Relaxed point defects in Mo3Ti2 (R-3m)

Each is one defect in a periodic cell, named by the atoms that it adds and removes. Nearby atoms may have rearranged, and its site needn't be the most stable one. Unless it was free, the lattice is the bulk crystal's, which may come from another functional.

One Ti vacancy (Mo33Ti21), relaxed in r2SCAN:
54
Lattice="-2.2153 -1.279 9.2515 -8.8612 2.558 -4.6258 2.2153 -8.953 -4.6258" pbc="T T T"
Mo -6.647 -6.407 -6.551
Ti -6.649 -3.846 -5.476
Mo -4.476 -5.151 -4.613
Mo -6.656 -1.269 -4.622
Mo -6.651 -6.43 -3.772
Ti -2.235 -6.402 -3.775
Ti -4.43 -2.563 -3.772
Ti -6.654 1.274 -3.759
Mo -4.455 -7.661 -2.675
Mo -0.007 -7.689 -2.67
Mo -6.655 -3.856 -2.681
Mo -2.223 -3.842 -2.679
Mo -4.43 0.007 -2.669
Mo -8.861 -0.009 -2.64
Mo -0.012 -5.124 -1.952
Mo -6.642 -1.287 -1.965
Mo -2.22 -1.291 -1.956
Mo -4.443 -5.113 -1.938
Ti -6.652 -6.401 -0.864
Ti -2.226 -6.404 -0.855
Ti 0.001 -2.557 -0.874
Ti -8.858 -2.505 -0.851
Ti -6.711 1.237 -0.851
Ti -4.444 -2.553 -0.846
Mo -4.442 -7.681 0.005
Mo 0.039 -7.713 0.005
Mo -6.661 -3.816 0.01
Mo -2.209 -3.836 -0.005
Mo -4.466 -0.002 0.008
Ti -2.198 -8.961 0.85
Ti -8.861 -5.119 0.847
Ti -4.429 -5.12 0.853
Ti 0.001 -5.118 0.864
Ti -6.697 -1.258 0.86
Ti -2.208 -1.286 0.859
Mo -2.195 -6.408 1.948
Mo -6.643 -6.404 1.958
Mo -8.863 -2.57 1.972
Mo -4.431 -2.549 1.957
Mo -8.864 -0.012 2.633
Mo -4.438 -7.68 2.679
Mo 0.001 -7.663 2.688
Mo -2.219 -3.852 2.656
Mo -6.635 -3.839 2.683
Mo -4.425 -0.015 2.675
Ti -2.216 -8.955 3.775
Ti -4.422 -5.12 3.777
Ti -6.645 -1.276 3.764
Ti -2.15 -1.328 3.774
Mo -2.202 -6.38 4.628
Mo -4.395 -2.563 4.629
Mo -11.064 1.263 4.62
Ti -2.173 -3.83 5.483
Mo -2.196 -1.267 6.578

One Mo vacancy (Mo32Ti22), relaxed in r2SCAN:
54
Lattice="-2.2153 -1.279 9.2515 -8.8612 2.558 -4.6258 2.2153 -8.953 -4.6258" pbc="T T T"
Mo -6.648 -6.399 -6.618
Ti -6.65 -3.841 -5.488
Mo -4.438 -5.121 -4.618
Mo -6.661 -1.253 -4.62
Ti -6.651 -6.396 -3.755
Ti -2.203 -6.4 -3.776
Ti -4.431 -2.554 -3.777
Ti -6.694 1.309 -3.766
Mo -4.431 -7.666 -2.671
Mo -0.007 -7.67 -2.659
Mo -6.64 -3.838 -2.671
Mo -2.2 -3.838 -2.674
Mo -8.861 -0.01 -2.657
Mo -4.434 0.013 -2.674
Mo 0.009 -5.105 -1.951
Mo -2.22 -1.284 -1.971
Mo -4.436 -5.118 -1.95
Mo -6.637 -1.277 -1.948
Ti -6.694 -6.42 -0.853
Ti 0.007 -2.497 -0.856
Ti -6.648 1.281 -0.859
Ti -2.218 -6.389 -0.85
Ti -8.864 -2.569 -0.843
Ti -4.421 -2.556 -0.849
Mo -4.462 -7.672 0
Mo 0.008 -7.685 -0.002
Mo -6.666 -3.861 0.004
Mo -2.196 -3.813 -0.004
Mo -8.87 0.011 0.002
Mo -4.4 -0.002 0
Ti -4.44 -5.118 0.849
Ti 0.003 -5.105 0.843
Ti -6.643 -1.285 0.85
Ti -2.213 -8.955 0.859
Ti -8.868 -5.177 0.856
Ti -2.167 -1.254 0.853
Mo -2.224 -6.397 1.948
Mo -4.426 -2.556 1.95
Mo -6.641 -6.39 1.971
Mo -8.871 -2.569 1.951
Mo -4.427 -7.687 2.674
Mo -0.001 -7.664 2.657
Mo -6.661 -3.836 2.674
Mo -2.221 -3.836 2.671
Mo -8.854 -0.004 2.659
Mo -4.43 -0.008 2.671
Ti -2.167 -8.983 3.766
Ti -4.43 -5.12 3.777
Ti -6.658 -1.274 3.776
Ti -2.21 -1.278 3.755
Mo -2.201 -6.421 4.62
Mo -4.423 -2.553 4.618
Ti -2.212 -3.833 5.488
Mo -2.213 -1.275 6.618
